Relaxed structures: R-3m Ti5Al2C3(0001) on F-43m InSb(111)A

9 cells of Ti5Al2C3(0001) on 4 of InSb(111)A, with [11-20] along [10-1]; the film is strained by +0.5% and +0.5% in the plane and −0.2% along its normal. The learned potential PET-MAD placed the film on the substrate, for up to three pairs of terminations. DFT then relaxed up to 6 Å on each side of the interface, with the rest of the substrate held and the rest of the film rigid, and the same atoms of each slab alone.

The interface (18 Al, 27 C, 24 In, 24 Sb and 45 Ti atoms), relaxed in r2SCAN+rVV10:
138
Lattice="9.2313 0 0 -4.6157 7.9946 0 0 0 51.2" pbc="T T F"
In 9.188 0.015 6.713
Sb -2.288 3.994 9.245
Sb 0.003 7.962 9.247
Sb 2.289 3.996 9.251
Sb 4.62 7.984 9.65
In 2.422 1.385 10.308
In 6.815 1.385 10.307
In 4.617 5.19 10.306
In -0.002 5.319 10.294
Sb 2.308 1.332 13.161
Sb 6.923 1.332 13.161
Sb 0 5.33 13.161
Sb 4.616 5.33 13.161
In 0 2.665 14.103
In 4.616 2.665 14.103
In -2.308 6.662 14.103
In 2.308 6.662 14.103
Sb 0 2.665 16.93
Sb 4.616 2.665 16.93
Sb -2.308 6.662 16.93
Sb 2.308 6.662 16.93
In 0 0 17.872
In 4.616 0 17.872
In -2.308 3.997 17.872
In 2.308 3.997 17.872
Sb 0 0 20.698
Sb 4.616 0 20.698
Sb -2.308 3.997 20.698
Sb 2.308 3.997 20.698
In 2.308 1.332 21.64
In 6.923 1.332 21.64
In 0 5.33 21.64
In 4.616 5.33 21.64
Sb 0.005 5.484 24.4
Sb 2.293 1.263 24.47
Sb 6.954 1.293 24.469
Sb 4.602 5.209 24.509
In 0.013 2.795 25.163
In 4.615 2.514 25.523
In -2.358 6.596 25.513
In 2.351 6.63 25.527
In 4.652 1.79 28.269
In -1.862 6.499 28.283
In 1.768 6.562 28.286
Sb 7.682 1.322 28.41
Sb 1.554 1.366 28.447
Sb 0.009 4.047 28.356
Sb 4.608 4.944 28.586
Ti -0.015 0.484 30.741
Ti 3.054 0.485 30.721
Ti 6.135 0.486 30.717
Ti -1.56 3.145 30.722
Ti 1.514 3.138 30.733
Ti -0.021 5.809 30.704
Ti 4.592 3.172 30.821
Ti -3.116 5.806 30.82
Ti 3.084 5.8 30.811
C -0.023 2.26 31.791
C 3.051 2.253 31.811
C 6.139 2.258 31.803
C -1.552 4.919 31.797
C 1.511 4.922 31.796
C -3.09 7.595 31.815
C -0.021 7.585 31.782
C 3.054 7.595 31.805
C 4.594 4.925 31.913
Ti 1.519 1.369 33.101
Ti 4.597 1.357 33.099
Ti 7.672 1.37 33.096
Ti -0.02 4.035 33.093
Ti 3.045 4.028 33.12
Ti 6.145 4.029 33.122
Ti -1.545 6.703 33.097
Ti 1.508 6.703 33.09
Ti 4.597 6.71 33.123
C -0.019 0.483 34.393
C 3.059 0.48 34.39
C 6.136 0.479 34.387
C -1.552 3.142 34.392
C 1.517 3.143 34.391
C 4.598 3.139 34.397
C -3.09 5.811 34.398
C -0.018 5.808 34.386
C 3.054 5.812 34.396
Ti -0.018 2.256 35.463
Ti 3.059 2.256 35.463
Ti 6.136 2.256 35.463
Ti -1.557 4.921 35.463
Ti 1.52 4.921 35.463
Ti 4.598 4.921 35.463
Ti -3.095 7.585 35.463
Ti -0.018 7.585 35.463
Ti 3.059 7.585 35.463
Al 1.52 1.367 37.744
Al 4.598 1.367 37.744
Al 7.675 1.367 37.744
Al -0.018 4.032 37.744
Al 3.059 4.032 37.744
Al 6.136 4.032 37.744
Al -1.557 6.697 37.744
Al 1.52 6.697 37.744
Al 4.598 6.697 37.744
Ti -0.017 2.255 39.988
Ti 3.06 2.255 39.988
Ti 6.137 2.255 39.988
Ti -1.556 4.92 39.988
Ti 1.521 4.92 39.988
Ti 4.598 4.92 39.988
Ti -3.094 7.585 39.988
Ti -0.017 7.585 39.988
Ti 3.06 7.585 39.988
C -0.017 0.478 41.127
C 3.06 0.478 41.127
C 6.137 0.478 41.127
C -1.556 3.143 41.127
C 1.522 3.143 41.127
C 4.599 3.143 41.127
C -3.094 5.808 41.127
C -0.017 5.808 41.127
C 3.06 5.808 41.127
Ti 1.521 1.367 42.284
Ti 4.598 1.367 42.284
Ti 7.676 1.367 42.284
Ti -0.017 4.032 42.284
Ti 3.06 4.032 42.284
Ti 6.137 4.032 42.284
Ti -1.556 6.697 42.284
Ti 1.521 6.697 42.284
Ti 4.598 6.697 42.284
Al -0.012 2.254 44.507
Al 3.065 2.254 44.507
Al 6.142 2.254 44.507
Al -1.551 4.919 44.507
Al 1.526 4.919 44.507
Al 4.603 4.919 44.507
Al -3.09 7.584 44.507
Al -0.012 7.584 44.507
Al 3.065 7.584 44.507

The strained slab of R-3m Ti5Al2C3(0001) alone (18 Al, 27 C and 45 Ti atoms), relaxed in r2SCAN+rVV10:
90
Lattice="9.2313 0 0 -4.6157 7.9946 0 0 0 26.88" pbc="T T F"
Ti -0.013 0.458 6.579
Ti 3.064 0.458 6.579
Ti 6.142 0.458 6.579
Ti -1.551 3.122 6.579
Ti 1.526 3.123 6.579
Ti 4.603 3.123 6.579
Ti -3.09 5.787 6.579
Ti -0.012 5.787 6.579
Ti 3.064 5.788 6.579
C -0.015 2.236 7.591
C 3.062 2.236 7.591
C 6.139 2.236 7.591
C -1.554 4.901 7.591
C 1.524 4.901 7.591
C 4.601 4.901 7.591
C -3.092 7.565 7.591
C -0.015 7.565 7.591
C 3.062 7.565 7.591
Ti 1.523 1.348 8.918
Ti 4.601 1.348 8.918
Ti 7.678 1.348 8.918
Ti -0.015 4.013 8.919
Ti 3.062 4.013 8.918
Ti 6.139 4.013 8.918
Ti -1.554 6.678 8.918
Ti 1.523 6.678 8.918
Ti 4.601 6.678 8.918
C -0.014 0.459 10.195
C 3.063 0.459 10.195
C 6.14 0.459 10.195
C -1.552 3.124 10.195
C 1.525 3.124 10.195
C 4.602 3.124 10.195
C -3.091 5.788 10.195
C -0.014 5.788 10.195
C 3.063 5.788 10.195
Ti -0.015 2.236 11.265
Ti 3.062 2.236 11.265
Ti 6.14 2.236 11.265
Ti -1.553 4.901 11.265
Ti 1.524 4.901 11.265
Ti 4.601 4.901 11.265
Ti -3.092 7.565 11.265
Ti -0.015 7.565 11.265
Ti 3.062 7.565 11.265
Al 1.524 1.347 13.546
Al 4.601 1.347 13.546
Al 7.678 1.347 13.546
Al -0.015 4.012 13.546
Al 3.063 4.012 13.546
Al 6.14 4.012 13.546
Al -1.553 6.677 13.546
Al 1.524 6.677 13.546
Al 4.601 6.677 13.546
Ti -0.014 2.235 15.79
Ti 3.063 2.235 15.79
Ti 6.14 2.235 15.79
Ti -1.552 4.899 15.79
Ti 1.525 4.899 15.79
Ti 4.602 4.899 15.79
Ti -3.091 7.564 15.79
Ti -0.014 7.564 15.79
Ti 3.063 7.564 15.79
C -0.014 0.458 16.929
C 3.063 0.458 16.929
C 6.141 0.458 16.929
C -1.552 3.123 16.929
C 1.525 3.123 16.929
C 4.602 3.123 16.929
C -3.091 5.788 16.929
C -0.014 5.788 16.929
C 3.063 5.788 16.929
Ti 1.525 1.347 18.086
Ti 4.602 1.347 18.086
Ti 7.679 1.347 18.086
Ti -0.014 4.012 18.086
Ti 3.063 4.012 18.086
Ti 6.141 4.012 18.086
Ti -1.552 6.676 18.086
Ti 1.525 6.676 18.086
Ti 4.602 6.676 18.086
Al -0.009 2.234 20.309
Al 3.068 2.234 20.309
Al 6.145 2.234 20.309
Al -1.547 4.899 20.309
Al 1.53 4.899 20.309
Al 4.607 4.899 20.309
Al -3.086 7.563 20.309
Al -0.009 7.563 20.309
Al 3.068 7.563 20.309

The interface (18 Al, 27 C, 24 In, 24 Sb and 45 Ti atoms), relaxed in r2SCAN+rVV10:
138
Lattice="9.2313 0 0 -4.6157 7.9946 0 0 0 50.4" pbc="T T F"
Sb 4.703 0.044 6.561
Sb 9.156 0.042 6.565
Sb 6.927 3.902 6.562
In -0.515 5.628 7.848
In 2.316 0.722 7.853
In 6.93 1.331 7.858
In 5.147 5.63 7.855
Sb 2.31 1.347 10.609
Sb 0.013 5.321 10.609
Sb 4.603 5.32 10.61
Sb 6.924 1.331 10.673
In 0 2.665 11.567
In 4.616 2.665 11.567
In -2.308 6.662 11.567
In 2.308 6.662 11.567
Sb 0 2.665 14.393
Sb 4.616 2.665 14.393
Sb -2.308 6.662 14.393
Sb 2.308 6.662 14.393
In 0 0 15.335
In 4.616 0 15.335
In -2.308 3.997 15.335
In 2.308 3.997 15.335
Sb 0 0 18.162
Sb 4.616 0 18.162
Sb -2.308 3.997 18.162
Sb 2.308 3.997 18.162
In 2.308 1.332 19.104
In 6.923 1.332 19.104
In 0 5.33 19.104
In 4.616 5.33 19.104
Sb 2.308 1.332 21.931
Sb 6.923 1.332 21.931
Sb 0 5.33 21.931
Sb 4.616 5.33 21.931
In -2.307 6.647 22.478
In 4.657 2.644 22.925
In -0.036 2.65 22.952
In 2.309 6.71 23.003
In 2.221 5.242 25.356
Sb -0.06 3.539 25.615
Sb 4.483 3.476 25.593
In 6.737 4.137 27.41
In 3.933 1.729 27.715
In 0.839 1.915 27.718
Sb -2.248 7.104 27.748
Sb 7.043 1.156 27.801
Sb 2.371 6.019 28.025
Ti -0.714 2.483 30.12
Ti 2.395 2.508 30.136
Ti 5.516 2.485 30.096
Ti 3.93 5.145 30.141
Ti -2.216 5.184 30.107
Ti -3.76 7.838 30.095
Ti -0.673 7.829 30.088
Ti 0.873 5.136 30.157
Ti 2.399 7.803 30.193
C 2.4 0.712 31.142
C -0.678 6.059 31.141
C 5.485 6.063 31.138
C 5.479 0.721 31.172
C 8.551 0.722 31.179
C 0.856 3.368 31.178
C 3.951 3.375 31.154
C 7.017 3.389 31.17
C 2.403 6.012 31.24
Ti 0.861 1.604 32.465
Ti 3.945 1.605 32.459
Ti 7.011 1.611 32.475
Ti -0.684 4.268 32.468
Ti 2.403 4.256 32.483
Ti 5.485 4.267 32.462
Ti -2.213 6.941 32.461
Ti 0.856 6.933 32.479
Ti 3.947 6.929 32.479
C -2.216 5.16 33.746
C -3.752 7.822 33.749
C -0.679 7.824 33.746
C -0.676 2.494 33.755
C 2.402 2.488 33.759
C 5.476 2.494 33.751
C 0.859 5.155 33.756
C 3.943 5.156 33.754
C 2.4 7.824 33.758
Ti 2.401 0.716 34.824
Ti 5.478 0.716 34.824
Ti 8.555 0.716 34.824
Ti 0.862 3.381 34.824
Ti 3.939 3.381 34.824
Ti 7.017 3.381 34.824
Ti -0.676 6.046 34.824
Ti 2.401 6.046 34.824
Ti 5.478 6.046 34.824
Al 0.862 1.604 37.105
Al 3.94 1.604 37.105
Al 7.017 1.604 37.105
Al -0.676 4.269 37.105
Al 2.401 4.269 37.105
Al 5.478 4.269 37.105
Al -2.215 6.934 37.105
Al 0.863 6.934 37.105
Al 3.94 6.934 37.105
Ti 2.402 0.716 39.349
Ti 5.479 0.716 39.349
Ti 8.556 0.716 39.349
Ti 0.864 3.381 39.349
Ti 3.941 3.381 39.349
Ti 7.018 3.381 39.349
Ti -0.675 6.046 39.349
Ti 2.402 6.046 39.349
Ti 5.479 6.046 39.349
C -0.675 2.493 40.489
C 2.402 2.493 40.489
C 5.479 2.493 40.489
C -2.213 5.158 40.489
C 0.864 5.158 40.489
C 3.941 5.158 40.489
C -3.752 7.822 40.489
C -0.675 7.822 40.489
C 2.402 7.822 40.489
Ti 0.863 1.605 41.645
Ti 3.94 1.605 41.645
Ti 7.017 1.605 41.645
Ti -0.675 4.269 41.645
Ti 2.402 4.269 41.645
Ti 5.479 4.269 41.645
Ti -2.214 6.934 41.645
Ti 0.863 6.934 41.645
Ti 3.94 6.934 41.645
Al 2.405 0.72 43.868
Al 5.482 0.72 43.868
Al 8.56 0.72 43.868
Al 0.867 3.385 43.868
Al 3.944 3.385 43.868
Al 7.021 3.385 43.868
Al -0.672 6.05 43.868
Al 2.405 6.05 43.868
Al 5.482 6.05 43.868
